Monoclinic ZnHg3Ge2Te8 from first principles

This crystal was modelled from Hg2GeTe4 (I-4; itself a constructed crystal) by replacing 25% of the Hg by Zn in an ordered pattern.

Structure relaxed by PBEsol in the program GPAW. Also run on that structure: the hybrid HSE06 (VASP). Relaxed separately: the machine-learned potential PET-OMAD-S.

Computing times, on virtual CPUs of a shared Intel Xeon server
Method | k-points | One run
PBEsol (GPAW) | 4×4×3 | 5.4 min on 4 CPUs
r2SCAN (VASP) | 4×4×3 | not given
MS0 (VASP) | 4×4×3 | not given
Hartree-Fock (VASP) | 2×2×2 | not given
HSE06 (VASP) | 2×2×2 | not given
PET-OMAD-S | n/a | under 1 s on 1 CPU
One run is the wall time to compute the 14-atom cell from scratch, at fixed geometry with those k-points, plus any analysis of its bands, orbitals and charges, which differs between methods.

Spin-orbit coupling is left out of the properties listed below, though the crystal holds Hg and Te.

The crystal is monoclinic (C2). Its primitive cell in extended XYZ format, in Å:
14
Lattice="-6.0237 -3.0051 3.001 6.0237 -3.0051 3.001 0 6.0171 6.0089" pbc="T T T"
Ge 0.045 -3.005 3.001
Ge 5.979 0.003 6.005
Te 1.693 -1.845 4.657
Te -4.479 1.275 7.677
Te -1.555 -1.333 1.758
Te -1.679 -1.354 7.814
Te 1.693 1.852 7.354
Te -4.479 -1.268 4.334
Te -1.555 1.34 10.253
Te -1.679 1.361 4.196
Zn 6.001 -3.005 3.001
Hg 0.029 0.003 6.005
Hg -3.018 -3.017 5.983
Hg -3.018 3.024 6.028

At 0 K, PET-OMAD-S finds no imaginary vibration at the zone centre. Its PBEsol energy of mixing from Hg2GeTe4 and Zn2GeTe4 in the I-4 structure is +9 meV/atom.

Property | Method and value
Band gap (eV) | PBEsol gives 0.09, HSE06 gives 0.78
Formation energy (eV/atom) | PBEsol gives −0.127, PET-OMAD-S gives −0.113
Volume per atom (Å³) | PBEsol gives 31.08, PET-OMAD-S gives 31.01
Bulk modulus (GPa) | PET-OMAD-S gives 32

The PBEsol gap is so narrow that the bands may be crossed or inverted. Hartree-Fock typically makes a semiconductor's gap 5.9 eV too wide. Hartree-Fock in the program VASP disagrees on the band gap, giving 5.88 eV.